Relaxed structures from a DFT study of these cases:
- a 2-atom Cu cluster on hydroxylated monoclinic HfO2(-111), with 2.3 terminal OH and 2.3 bridging OH per nm²
- a single Cu adatom on hydroxylated monoclinic HfO2(-111), with 2.3 terminal OH and 2.3 bridging OH per nm²
- a 3-atom Cu cluster on hydroxylated monoclinic HfO2(-111), with 2.3 terminal OH and 2.3 bridging OH per nm²
- a 4-atom Cu cluster on hydroxylated monoclinic HfO2(-111), with 2.3 terminal OH and 2.3 bridging OH per nm²
- a 5-atom Cu cluster on hydroxylated monoclinic HfO2(-111), with 2.3 terminal OH and 2.3 bridging OH per nm²
- a 6-atom Cu cluster on hydroxylated monoclinic HfO2(-111), with 2.3 terminal OH and 2.3 bridging OH per nm²

They can include metastable forms and reference structures, such as a clean host or a free molecule. Learned potentials proposed many of the starting structures, and made any amorphous part.

A clean slab (H12Hf36O78), relaxed in r2SCAN+rVV10 with the first 45 atoms held:
126
Lattice="11.8704 0 0 -4.9449 11.0328 0 0 0 29.8" pbc="T T F"
H 5.752 0.768 2.002
H 0.146 4.445 2.002
H 6.412 8.123 2.002
O 6.537 0.736 2.554
O 0.931 4.414 2.554
O 7.197 8.091 2.554
H 7.313 2.318 2.788
H 1.708 5.995 2.788
H -3.897 9.673 2.788
O 7.827 3.063 3.194
O 2.221 6.74 3.194
O -3.384 10.418 3.194
O 10.591 0.437 3.717
O 4.985 4.115 3.717
O -0.62 7.793 3.717
O 4.18 0.523 3.891
O -1.425 4.201 3.891
O 4.84 7.878 3.891
O 1.743 1.993 4.308
Hf 9.5 2.307 4.263
O 8.008 5.67 4.308
Hf 3.895 5.984 4.263
O 2.403 9.348 4.308
Hf -1.71 9.662 4.263
Hf 6.26 0.164 4.484
O 8.253 0.694 4.527
Hf 3.756 2.563 4.467
Hf 0.655 3.842 4.484
O 2.648 4.372 4.527
Hf -1.849 6.241 4.467
Hf 6.92 7.519 4.484
O -2.957 8.05 4.527
Hf 4.416 9.918 4.467
Hf 0.508 0.409 4.787
Hf 6.773 4.087 4.787
Hf 1.168 7.764 4.787
O 5.818 2.115 5.187
O 0.213 5.793 5.187
O 6.478 9.47 5.187
O -0.556 2.245 5.378
O 5.71 5.923 5.378
O 0.105 9.601 5.378
O 8.502 3.201 5.728
O 2.897 6.879 5.728
O -2.708 10.556 5.728
O 3.699 2.767 6.435
O -1.906 6.445 6.435
O 4.359 10.123 6.435
O 6.613 0.147 6.788
O 1.008 3.825 6.788
O 7.273 7.502 6.788
O 0.206 0.299 6.939
O 6.471 3.977 6.939
O 0.866 7.655 6.939
Hf 5.491 1.977 7.297
Hf -0.114 5.655 7.297
Hf 6.151 9.332 7.297
Hf -0.268 2.276 7.547
Hf 5.998 5.953 7.547
Hf 0.393 9.631 7.547
O 4.225 0.413 7.62
O -1.38 4.091 7.62
O 4.886 7.769 7.62
O 9.626 1.682 7.678
O 4.021 5.359 7.678
O -1.584 9.037 7.678
Hf 8.512 3.496 7.753
Hf 2.907 7.173 7.753
Hf -2.698 10.851 7.753
Hf 8.361 0.119 7.987
Hf 2.756 3.796 7.987
Hf -2.849 7.474 7.987
O 1.77 1.794 8.357
O 8.036 5.471 8.357
O 2.43 9.149 8.357
O 7.237 1.952 8.503
O 1.632 5.629 8.503
O -3.973 9.307 8.503
O 4.55 3.007 8.848
O -1.055 6.685 8.848
O 5.211 10.362 8.848
O -0.278 2.534 9.579
O 5.987 6.212 9.579
O 0.382 9.89 9.579
O 8.803 3.524 9.925
O 3.198 7.201 9.925
O -2.407 10.879 9.925
O 2.425 3.658 10.086
O -3.18 7.336 10.086
O 3.085 11.013 10.086
Hf 1.47 1.681 10.514
Hf 7.736 5.358 10.514
Hf 2.131 9.036 10.514
O 5.595 1.392 10.741
O -0.01 5.069 10.741
O 6.255 8.747 10.741
Hf 7.59 1.926 10.807
Hf 4.494 3.211 10.812
Hf 1.985 5.604 10.807
Hf -1.111 6.889 10.812
Hf -3.62 9.281 10.807
Hf 5.154 10.567 10.812
O 0.242 0.095 11.005
Hf -1.258 3.467 11.038
O 6.507 3.772 11.005
Hf 5.007 7.145 11.038
O 0.902 7.45 11.005
Hf -0.598 10.822 11.038
O 9.663 1.568 11.406
O 4.058 5.245 11.406
O -1.547 8.923 11.406
O 3.263 1.664 11.574
O -2.342 5.342 11.574
O 3.924 9.019 11.574
O 0.418 2.712 12.101
O 6.683 6.39 12.101
O 1.078 10.068 12.101
H 0.932 3.462 12.503
H 7.198 7.139 12.503
H 1.593 10.817 12.503
O 7.303 1.335 12.732
O 1.698 5.013 12.732
O 7.963 8.69 12.732
H 8.086 1.298 13.287
H 2.481 4.976 13.287
H -3.124 8.653 13.287

A slab (CuH12Hf36O78, net moment 1 μB), relaxed in r2SCAN+rVV10 with the first 45 atoms held:
127
Lattice="11.8704 0 0 -4.9449 11.0328 0 0 0 29.8" pbc="T T F"
H 5.752 0.768 2.002
H 0.146 4.445 2.002
H 6.412 8.123 2.002
O 6.536 0.736 2.554
O 0.931 4.414 2.554
O 7.197 8.091 2.554
H 7.313 2.318 2.788
H 1.708 5.995 2.788
H -3.897 9.673 2.788
O 7.826 3.063 3.194
O 2.221 6.74 3.194
O -3.384 10.418 3.194
O 10.59 0.437 3.717
O 4.985 4.115 3.717
O -0.62 7.792 3.717
O 4.18 0.523 3.891
O -1.425 4.201 3.891
O 4.84 7.878 3.891
O 1.743 1.993 4.308
Hf 9.5 2.306 4.263
O 8.008 5.67 4.308
Hf 3.895 5.984 4.263
O 2.403 9.348 4.308
Hf -1.71 9.662 4.263
Hf 6.26 0.164 4.484
O 8.253 0.694 4.527
Hf 3.756 2.563 4.467
Hf 0.655 3.842 4.484
O 2.648 4.372 4.527
Hf -1.849 6.241 4.467
Hf 6.92 7.519 4.484
O -2.957 8.05 4.527
Hf 4.416 9.918 4.467
Hf 0.508 0.409 4.787
Hf 6.773 4.087 4.787
Hf 1.168 7.764 4.787
O 5.818 2.115 5.187
O 0.212 5.793 5.187
O 6.478 9.47 5.187
O -0.556 2.245 5.378
O 5.71 5.923 5.378
O 0.105 9.6 5.378
O 8.502 3.201 5.728
O 2.897 6.879 5.728
O -2.708 10.556 5.728
O 3.695 2.758 6.434
O -1.908 6.447 6.434
O 4.363 10.123 6.434
O 6.61 0.147 6.788
O 1.002 3.825 6.784
O 7.274 7.509 6.793
O 0.204 0.297 6.938
O 6.47 3.974 6.94
O 0.865 7.653 6.941
Hf 5.49 1.978 7.297
Hf -0.117 5.657 7.295
Hf 6.155 9.338 7.3
Hf -0.276 2.276 7.54
Hf 5.997 5.955 7.546
O 4.23 0.411 7.633
O -1.384 4.089 7.622
O 4.89 7.769 7.622
Hf 0.393 9.629 7.558
O 9.618 1.681 7.674
O 4.02 5.359 7.668
Hf 2.909 7.173 7.749
O -1.585 9.04 7.682
Hf 8.508 3.491 7.754
Hf -2.691 10.853 7.755
Hf 8.356 0.113 7.987
Hf 2.754 3.797 7.978
Hf -2.851 7.474 7.992
O 1.757 1.797 8.349
O 2.438 9.15 8.346
O 8.033 5.471 8.351
O 7.227 1.945 8.511
O 1.632 5.629 8.497
O -3.962 9.321 8.513
O 4.551 3.014 8.845
O -1.061 6.68 8.842
O 5.206 10.363 8.847
O -0.294 2.525 9.578
O 5.98 6.201 9.578
O 0.389 9.854 9.593
O 8.785 3.519 9.925
O 3.201 7.197 9.919
O -2.388 10.932 9.96
O 2.423 3.659 10.068
O -3.198 7.325 10.085
O 3.077 11.007 10.087
Hf 1.433 1.697 10.496
Hf 7.733 5.363 10.508
Hf 2.134 9.021 10.507
O -0.014 5.049 10.726
O 6.264 8.748 10.73
O 5.543 1.395 10.778
Hf 7.567 1.915 10.812
Hf 4.499 3.252 10.807
Hf 1.976 5.6 10.801
Hf -1.115 6.874 10.805
Hf -3.61 9.291 10.821
Hf 5.15 10.565 10.81
O 0.232 0.1 10.99
Hf -1.282 3.467 11.041
O 6.501 3.772 11.004
Hf 5.011 7.155 11.037
O 0.905 7.429 11.005
Hf -0.592 10.784 11.085
O -1.541 8.875 11.34
O 9.645 1.567 11.401
O 4.052 5.255 11.407
O -2.345 5.329 11.575
O 3.935 9.011 11.57
O 3.2 1.794 11.668
O 0.393 2.71 12.107
O 6.68 6.39 12.099
O 1.121 10.032 12.093
H 0.912 3.465 12.497
H 7.199 7.128 12.513
H 1.609 10.776 12.528
O 7.296 1.341 12.739
O 1.69 4.99 12.722
O 7.962 8.698 12.733
Cu 2.983 0.76 13.265
H 8.08 1.314 13.294
H 2.47 4.961 13.282
H -3.155 8.757 13.328

A slab (CuH12Hf36O78, net moment 1 μB), relaxed in r2SCAN+rVV10 with the first 45 atoms held:
127
Lattice="11.8704 0 0 -4.9449 11.0328 0 0 0 29.8" pbc="T T F"
H 5.752 0.768 2.002
H 0.146 4.445 2.002
H 6.412 8.123 2.002
O 6.536 0.736 2.554
O 0.931 4.414 2.554
O 7.197 8.091 2.554
H 7.313 2.318 2.788
H 1.708 5.995 2.788
H -3.897 9.673 2.788
O 7.826 3.063 3.194
O 2.221 6.74 3.194
O -3.384 10.418 3.194
O 10.59 0.437 3.717
O 4.985 4.115 3.717
O -0.62 7.792 3.717
O 4.18 0.523 3.891
O -1.425 4.201 3.891
O 4.84 7.878 3.891
O 1.743 1.993 4.308
Hf 9.5 2.306 4.263
O 8.008 5.67 4.308
Hf 3.895 5.984 4.263
O 2.403 9.348 4.308
Hf -1.71 9.662 4.263
Hf 6.26 0.164 4.484
O 8.253 0.694 4.527
Hf 3.756 2.563 4.467
Hf 0.655 3.842 4.484
O 2.648 4.372 4.527
Hf -1.849 6.241 4.467
Hf 6.92 7.519 4.484
O -2.957 8.05 4.527
Hf 4.416 9.918 4.467
Hf 0.508 0.409 4.787
Hf 6.773 4.087 4.787
Hf 1.168 7.764 4.787
O 5.818 2.115 5.187
O 0.212 5.793 5.187
O 6.478 9.47 5.187
O -0.556 2.245 5.378
O 5.71 5.923 5.378
O 0.105 9.6 5.378
O 8.502 3.201 5.728
O 2.897 6.879 5.728
O -2.708 10.556 5.728
O 3.695 2.766 6.432
O -1.9 6.449 6.438
O 4.362 10.122 6.432
O 6.61 0.147 6.783
O 1.007 3.833 6.794
O 7.271 7.502 6.795
O 0.207 0.298 6.938
O 6.469 3.98 6.943
O 0.868 7.649 6.944
Hf 5.494 1.977 7.288
Hf -0.115 5.66 7.298
Hf 6.155 9.335 7.295
Hf -0.272 2.276 7.547
Hf 0.391 9.63 7.547
O 4.228 0.408 7.62
O -1.377 4.092 7.621
Hf 5.989 5.959 7.579
O 4.886 7.77 7.616
O 9.625 1.688 7.678
O 4.009 5.358 7.684
Hf 2.916 7.179 7.75
O -1.585 9.029 7.685
Hf 8.509 3.503 7.751
Hf -2.695 10.843 7.752
Hf 8.361 0.121 7.976
Hf 2.752 3.786 7.987
Hf -2.856 7.466 7.995
O 2.43 9.155 8.349
O 1.765 1.786 8.353
O 8.031 5.478 8.359
O 7.237 1.958 8.491
O 1.634 5.634 8.532
O -3.973 9.305 8.507
O 4.534 2.988 8.832
O 5.213 10.364 8.839
O -1.059 6.658 8.863
O -0.27 2.552 9.582
O 5.976 6.219 9.608
O 0.381 9.883 9.577
O 8.8 3.53 9.917
O 3.213 7.224 9.926
O -2.407 10.878 9.927
O 8.032 0.001 10.062
O 2.394 3.638 10.091
O -3.178 7.339 10.093
Hf 1.477 1.676 10.503
Hf 7.706 5.37 10.514
Hf 2.133 9.05 10.508
O 5.599 1.367 10.723
Hf 7.588 1.927 10.801
Hf 4.503 3.186 10.788
O 0.021 5.074 10.837
Hf 2.016 5.625 10.758
Hf -1.111 6.89 10.823
O 6.246 8.759 10.781
Hf -3.629 9.277 10.822
Hf 5.161 10.597 10.798
O 0.249 0.102 11.003
Hf -1.275 3.48 11.029
O 6.51 3.755 11.002
O 0.908 7.448 10.988
Hf -0.599 10.813 11.042
Hf 4.975 7.185 11.135
O 4.063 5.162 11.294
O 9.66 1.591 11.408
O -1.544 8.918 11.411
O 3.921 9.101 11.542
O 3.263 1.658 11.585
O -2.343 5.339 11.562
O 0.392 2.683 12.125
O 6.697 6.382 12.111
O 1.077 10.06 12.106
H 7.204 7.111 12.547
H 1.594 10.81 12.504
H 0.868 3.397 12.576
O 7.302 1.326 12.725
O -3.886 8.717 12.754
O 1.886 5.258 12.882
H 2.557 4.626 13.171
Cu 3.075 6.8 13.239
H 8.084 1.29 13.282
H -3.093 8.687 13.296

A slab (CuH12Hf36O78, net moment 1 μB), relaxed in r2SCAN+rVV10 with the first 45 atoms held:
127
Lattice="11.8704 0 0 -4.9449 11.0328 0 0 0 29.8" pbc="T T F"
H 5.752 0.768 2.002
H 0.146 4.445 2.002
H 6.412 8.123 2.002
O 6.536 0.736 2.554
O 0.931 4.414 2.554
O 7.197 8.091 2.554
H 7.313 2.318 2.788
H 1.708 5.995 2.788
H -3.897 9.673 2.788
O 7.826 3.063 3.194
O 2.221 6.74 3.194
O -3.384 10.418 3.194
O 10.59 0.437 3.717
O 4.985 4.115 3.717
O -0.62 7.792 3.717
O 4.18 0.523 3.891
O -1.425 4.201 3.891
O 4.84 7.878 3.891
O 1.743 1.993 4.308
Hf 9.5 2.306 4.263
O 8.008 5.67 4.308
Hf 3.895 5.984 4.263
O 2.403 9.348 4.308
Hf -1.71 9.662 4.263
Hf 6.26 0.164 4.484
O 8.253 0.694 4.527
Hf 3.756 2.563 4.467
Hf 0.655 3.842 4.484
O 2.648 4.372 4.527
Hf -1.849 6.241 4.467
Hf 6.92 7.519 4.484
O -2.957 8.05 4.527
Hf 4.416 9.918 4.467
Hf 0.508 0.409 4.787
Hf 6.773 4.087 4.787
Hf 1.168 7.764 4.787
O 5.818 2.115 5.187
O 0.212 5.793 5.187
O 6.478 9.47 5.187
O -0.556 2.245 5.378
O 5.71 5.923 5.378
O 0.105 9.6 5.378
O 8.502 3.201 5.728
O 2.897 6.879 5.728
O -2.708 10.556 5.728
O 3.697 2.757 6.434
O -1.908 6.444 6.434
O 4.358 10.12 6.433
O 6.606 0.148 6.79
O 1.007 3.819 6.787
O 7.271 7.503 6.791
O 0.208 0.297 6.94
O 6.472 3.977 6.939
O 0.865 7.655 6.942
Hf 5.491 1.979 7.296
Hf -0.113 5.654 7.292
Hf 6.151 9.335 7.299
Hf -0.27 2.272 7.546
Hf 5.994 5.954 7.546
O 4.228 0.413 7.646
O -1.377 4.088 7.62
O 4.886 7.769 7.627
Hf 0.389 9.632 7.567
O 9.623 1.684 7.67
O 4.016 5.361 7.666
Hf 2.904 7.174 7.749
O -1.587 9.033 7.673
Hf 8.514 3.496 7.75
Hf -2.694 10.843 7.756
Hf 8.357 0.12 7.982
Hf 2.755 3.796 7.981
Hf -2.852 7.47 7.989
O 1.775 1.783 8.365
O 8.037 5.474 8.358
O 2.427 9.155 8.353
O 7.238 1.953 8.502
O 1.63 5.631 8.496
O -3.97 9.309 8.506
O 4.556 3.022 8.84
O -1.059 6.676 8.842
O 5.207 10.376 8.837
O -0.28 2.525 9.576
O 5.98 6.189 9.577
O 0.358 9.856 9.606
O 8.803 3.522 9.921
O 3.19 7.2 9.919
O -2.4 10.853 9.963
O 2.421 3.67 10.07
O -3.172 7.338 10.095
O 3.084 11.014 10.082
Hf 1.467 1.681 10.512
Hf 7.732 5.359 10.512
Hf 2.117 9.033 10.504
O 5.6 1.411 10.738
O -0.008 5.049 10.726
O 6.246 8.738 10.671
Hf 7.597 1.93 10.807
Hf 4.495 3.246 10.801
Hf 1.984 5.601 10.806
Hf -1.105 6.843 10.805
Hf -3.648 9.279 10.823
Hf 5.145 10.564 10.802
O 0.231 0.091 10.993
Hf -1.262 3.453 11.039
O 6.515 3.776 11.009
Hf 5.001 7.152 11.027
O 0.899 7.434 11.019
Hf -0.593 10.901 11.069
O 9.663 1.564 11.4
O 4.051 5.255 11.404
O 3.267 1.718 11.541
O -1.551 8.85 11.468
O -2.34 5.32 11.576
O 3.932 9.013 11.564
O 0.417 2.703 12.098
O 6.672 6.392 12.092
O 1.128 10.071 12.081
H 0.931 3.45 12.505
H 7.169 7.136 12.521
H 1.622 10.807 12.527
O 7.311 1.355 12.734
O 1.689 5.006 12.727
O 7.826 8.728 12.736
H 8.084 1.331 13.303
H 2.461 4.973 13.298
Cu -1.204 9.492 13.276
H -3.428 8.883 13.465

A slab (CuH12Hf36O78, net moment 1 μB), relaxed in r2SCAN+rVV10 with the first 45 atoms held:
127
Lattice="11.8704 0 0 -4.9449 11.0328 0 0 0 29.8" pbc="T T F"
H 5.752 0.768 2.002
H 0.146 4.445 2.002
H 6.412 8.123 2.002
O 6.536 0.736 2.554
O 0.931 4.414 2.554
O 7.197 8.091 2.554
H 7.313 2.318 2.788
H 1.708 5.995 2.788
H -3.897 9.673 2.788
O 7.826 3.063 3.194
O 2.221 6.74 3.194
O -3.384 10.418 3.194
O 10.59 0.437 3.717
O 4.985 4.115 3.717
O -0.62 7.792 3.717
O 4.18 0.523 3.891
O -1.425 4.201 3.891
O 4.84 7.878 3.891
O 1.743 1.993 4.308
Hf 9.5 2.306 4.263
O 8.008 5.67 4.308
Hf 3.895 5.984 4.263
O 2.403 9.348 4.308
Hf -1.71 9.662 4.263
Hf 6.26 0.164 4.484
O 8.253 0.694 4.527
Hf 3.756 2.563 4.467
Hf 0.655 3.842 4.484
O 2.648 4.372 4.527
Hf -1.849 6.241 4.467
Hf 6.92 7.519 4.484
O -2.957 8.05 4.527
Hf 4.416 9.918 4.467
Hf 0.508 0.409 4.787
Hf 6.773 4.087 4.787
Hf 1.168 7.764 4.787
O 5.818 2.115 5.187
O 0.212 5.793 5.187
O 6.478 9.47 5.187
O -0.556 2.245 5.378
O 5.71 5.923 5.378
O 0.105 9.6 5.378
O 8.502 3.201 5.728
O 2.897 6.879 5.728
O -2.708 10.556 5.728
O 3.702 2.768 6.434
O -1.906 6.449 6.433
O 4.359 10.127 6.44
O 6.621 0.147 6.796
O 1.009 3.827 6.781
O 7.272 7.51 6.796
O 0.206 0.299 6.943
O 6.471 3.976 6.941
O 0.863 7.656 6.939
Hf 5.5 1.977 7.297
Hf -0.113 5.653 7.294
Hf 6.135 9.343 7.316
Hf -0.268 2.279 7.545
Hf 5.997 5.957 7.547
Hf 0.395 9.635 7.546
O 4.226 0.416 7.604
O -1.384 4.093 7.603
O 4.88 7.765 7.617
O 9.63 1.681 7.69
O 4.021 5.36 7.675
O -1.587 9.038 7.676
Hf -2.693 10.86 7.743
Hf 8.512 3.492 7.751
Hf 2.902 7.171 7.752
Hf 8.377 0.109 8.015
Hf 2.758 3.799 7.98
Hf -2.848 7.47 7.979
O 1.774 1.802 8.346
O 8.037 5.474 8.351
O 2.423 9.148 8.362
O 7.241 1.949 8.514
O 1.625 5.626 8.498
O -3.968 9.312 8.517
O 4.551 3.003 8.848
O -1.061 6.678 8.849
O 5.199 10.331 8.88
O -0.266 2.58 9.567
O 5.991 6.219 9.579
O 0.365 9.894 9.578
O 8.803 3.541 9.92
O 3.189 7.184 9.912
O -2.385 10.89 9.903
O 2.43 3.67 10.081
O -3.187 7.34 10.088
O 3.075 11.01 10.114
Hf 1.474 1.701 10.496
Hf 7.737 5.355 10.501
Hf 2.12 9.032 10.509
Hf -3.612 9.309 10.729
O 5.593 1.398 10.753
Hf 7.591 1.931 10.811
Hf 4.493 3.219 10.811
O -0.013 5.083 10.751
Hf 1.982 5.606 10.809
Hf -1.116 6.891 10.812
O 6.276 8.737 10.773
O 0.252 0.114 10.907
Hf 5.135 10.578 10.91
Hf -1.259 3.477 11.037
O 6.507 3.776 11.006
Hf 4.995 7.151 11.036
O 0.89 7.454 11.007
Hf -0.596 10.835 11.043
O 9.663 1.597 11.387
O 4.061 5.25 11.413
O -1.594 8.932 11.423
O 3.895 8.971 11.55
O 3.259 1.67 11.571
O -2.349 5.353 11.577
O 0.42 2.711 12.091
O 6.676 6.367 12.113
O 1.067 10.065 12.102
H 0.935 3.453 12.504
H 1.591 10.811 12.502
H 7.185 7.067 12.56
O 7.324 1.314 12.729
O 1.703 5.013 12.733
O -3.927 8.916 12.805
H 8.116 1.231 13.269
H 2.488 4.981 13.287
H -3.131 8.946 13.346
Cu 6.371 9.915 13.344

A clean slab (H12Hf36O78), relaxed in PBEsol with the first 45 atoms held:
126
Lattice="11.8704 0 0 -4.9449 11.0328 0 0 0 29.8" pbc="T T F"
H 5.752 0.768 2.002
H 0.146 4.445 2.002
H 6.412 8.123 2.002
O 6.537 0.736 2.554
O 0.931 4.414 2.554
O 7.197 8.091 2.554
H 7.313 2.318 2.788
H 1.708 5.995 2.788
H -3.897 9.673 2.788
O 7.827 3.063 3.194
O 2.221 6.74 3.194
O -3.384 10.418 3.194
O 10.591 0.437 3.717
O 4.985 4.115 3.717
O -0.62 7.793 3.717
O 4.18 0.523 3.891
O -1.425 4.201 3.891
O 4.84 7.878 3.891
O 1.743 1.993 4.308
Hf 9.5 2.307 4.263
O 8.008 5.67 4.308
Hf 3.895 5.984 4.263
O 2.403 9.348 4.308
Hf -1.71 9.662 4.263
Hf 6.26 0.164 4.484
O 8.253 0.694 4.527
Hf 3.756 2.563 4.467
Hf 0.655 3.842 4.484
O 2.648 4.372 4.527
Hf -1.849 6.241 4.467
Hf 6.92 7.519 4.484
O -2.957 8.05 4.527
Hf 4.416 9.918 4.467
Hf 0.508 0.409 4.787
Hf 6.773 4.087 4.787
Hf 1.168 7.764 4.787
O 5.818 2.115 5.187
O 0.213 5.793 5.187
O 6.478 9.47 5.187
O -0.556 2.245 5.378
O 5.71 5.923 5.378
O 0.105 9.601 5.378
O 8.502 3.201 5.728
O 2.897 6.879 5.728
O -2.708 10.556 5.728
O 3.701 2.772 6.434
O -1.904 6.45 6.434
O 4.361 10.128 6.434
O 6.614 0.151 6.788
O 1.009 3.829 6.788
O 7.274 7.506 6.788
O 0.209 0.301 6.937
O 6.475 3.978 6.937
O 0.87 7.656 6.937
Hf 5.49 1.974 7.29
Hf -0.115 5.652 7.29
Hf 6.15 9.33 7.29
Hf -0.264 2.281 7.546
Hf 6.002 5.958 7.546
Hf 0.396 9.636 7.546
O 4.222 0.414 7.608
O -1.383 4.092 7.608
O 4.882 7.769 7.608
O 9.628 1.686 7.686
O 4.023 5.364 7.686
O -1.583 9.041 7.686
Hf 8.508 3.497 7.754
Hf 2.903 7.175 7.754
Hf -2.702 10.852 7.754
Hf 8.363 0.124 7.989
Hf 2.758 3.801 7.989
Hf -2.847 7.479 7.989
O 1.764 1.797 8.359
O 8.03 5.474 8.359
O 2.424 9.152 8.359
O 7.236 1.952 8.505
O 1.631 5.629 8.505
O -3.974 9.307 8.505
O 4.551 3.003 8.842
O -1.054 6.681 8.842
O 5.211 10.359 8.842
O -0.28 2.55 9.575
O 5.986 6.228 9.575
O 0.381 9.905 9.575
O 8.801 3.528 9.926
O 3.195 7.206 9.926
O -2.41 10.883 9.926
O 2.43 3.664 10.079
O -3.175 7.341 10.079
O 3.091 11.019 10.079
Hf 1.466 1.687 10.518
Hf 7.731 5.365 10.518
Hf 2.126 9.043 10.518
O 5.597 1.404 10.75
Hf 7.594 1.933 10.796
Hf 4.491 3.212 10.804
O -0.008 5.081 10.75
Hf 1.988 5.611 10.796
Hf -1.114 6.89 10.804
O 6.257 8.759 10.75
Hf -3.617 9.289 10.796
Hf 5.151 10.567 10.804
O 0.241 0.098 11.012
Hf -1.253 3.471 11.043
O 6.507 3.776 11.012
Hf 5.012 7.148 11.043
O 0.901 7.454 11.012
Hf -0.593 10.826 11.043
O 9.66 1.574 11.411
O 4.054 5.252 11.411
O -1.551 8.929 11.411
O 3.265 1.671 11.565
O -2.34 5.349 11.565
O 3.926 9.026 11.565
O 0.427 2.733 12.089
O 6.692 6.411 12.089
O 1.087 10.089 12.089
H 0.959 3.524 12.471
H 7.224 7.202 12.471
H 1.619 10.879 12.471
O 7.304 1.263 12.708
O 1.699 4.941 12.708
O 7.964 8.618 12.708
H 8.115 1.196 13.238
H 2.51 4.874 13.238
H -3.096 8.552 13.238

A slab (CuH12Hf36O78, net moment 1 μB), relaxed in PBEsol with the first 45 atoms held:
127
Lattice="11.8704 0 0 -4.9449 11.0328 0 0 0 29.8" pbc="T T F"
H 5.752 0.768 2.002
H 0.146 4.445 2.002
H 6.412 8.123 2.002
O 6.536 0.736 2.554
O 0.931 4.414 2.554
O 7.197 8.091 2.554
H 7.313 2.318 2.788
H 1.708 5.995 2.788
H -3.897 9.673 2.788
O 7.826 3.063 3.194
O 2.221 6.74 3.194
O -3.384 10.418 3.194
O 10.59 0.437 3.717
O 4.985 4.115 3.717
O -0.62 7.792 3.717
O 4.18 0.523 3.891
O -1.425 4.201 3.891
O 4.84 7.878 3.891
O 1.743 1.993 4.308
Hf 9.5 2.306 4.263
O 8.008 5.67 4.308
Hf 3.895 5.984 4.263
O 2.403 9.348 4.308
Hf -1.71 9.662 4.263
Hf 6.26 0.164 4.484
O 8.253 0.694 4.527
Hf 3.756 2.563 4.467
Hf 0.655 3.842 4.484
O 2.648 4.372 4.527
Hf -1.849 6.241 4.467
Hf 6.92 7.519 4.484
O -2.957 8.05 4.527
Hf 4.416 9.918 4.467
Hf 0.508 0.409 4.787
Hf 6.773 4.087 4.787
Hf 1.168 7.764 4.787
O 5.818 2.115 5.187
O 0.212 5.793 5.187
O 6.478 9.47 5.187
O -0.556 2.245 5.378
O 5.71 5.923 5.378
O 0.105 9.6 5.378
O 8.502 3.201 5.728
O 2.897 6.879 5.728
O -2.708 10.556 5.728
O 3.705 2.774 6.432
O -1.904 6.455 6.432
O 4.361 10.132 6.438
O 6.621 0.151 6.797
O 1.009 3.831 6.782
O 7.272 7.513 6.797
O 0.211 0.3 6.94
O 6.476 3.977 6.939
O 0.867 7.656 6.936
Hf 5.499 1.974 7.29
Hf -0.115 5.651 7.287
Hf 6.135 9.34 7.309
Hf -0.264 2.283 7.544
Hf 6.001 5.961 7.546
Hf 0.398 9.639 7.544
O 4.223 0.417 7.594
O -1.387 4.093 7.593
O 4.877 7.766 7.606
O 9.632 1.684 7.695
O 4.022 5.363 7.682
O -1.585 9.042 7.684
Hf -2.696 10.862 7.745
Hf 8.509 3.493 7.753
Hf 2.899 7.173 7.754
Hf 8.379 0.114 8.015
Hf 2.76 3.804 7.982
Hf -2.846 7.475 7.982
O 1.767 1.806 8.348
O 8.031 5.476 8.352
O 2.416 9.15 8.364
O 7.24 1.949 8.517
O 1.624 5.626 8.5
O -3.968 9.312 8.517
O 4.55 2.998 8.843
O -1.061 6.674 8.845
O 5.201 10.331 8.872
O -0.269 2.592 9.565
O 5.988 6.225 9.578
O 0.363 9.908 9.575
O 8.801 3.541 9.921
O 3.185 7.188 9.914
O -2.388 10.893 9.905
O 2.437 3.675 10.074
O -3.181 7.344 10.084
O 3.082 11.015 10.106
Hf 1.469 1.707 10.5
Hf 7.734 5.358 10.502
Hf 2.115 9.038 10.512
Hf -3.611 9.315 10.722
O 5.595 1.409 10.765
Hf 7.595 1.936 10.801
Hf 4.491 3.22 10.804
O -0.013 5.094 10.763
Hf 1.985 5.613 10.798
Hf -1.119 6.892 10.806
O 6.274 8.744 10.762
O 0.251 0.119 10.918
Hf 5.133 10.577 10.9
Hf -1.254 3.478 11.042
O 6.508 3.778 11.013
Hf 4.998 7.153 11.039
O 0.89 7.457 11.013
Hf -0.591 10.838 11.047
O 9.659 1.6 11.398
O 4.056 5.256 11.418
O -1.599 8.938 11.428
O 3.898 8.979 11.544
O 3.262 1.676 11.561
O -2.346 5.357 11.568
O 0.431 2.734 12.08
O 6.684 6.38 12.103
O 1.075 10.085 12.09
H 0.962 3.519 12.47
H 7.198 7.122 12.518
H 1.617 10.873 12.47
O 7.324 1.239 12.706
O 1.705 4.942 12.71
O -3.936 8.816 12.781
H 8.14 1.132 13.224
H 2.517 4.881 13.239
H -3.12 8.851 13.313
Cu 6.379 9.84 13.308
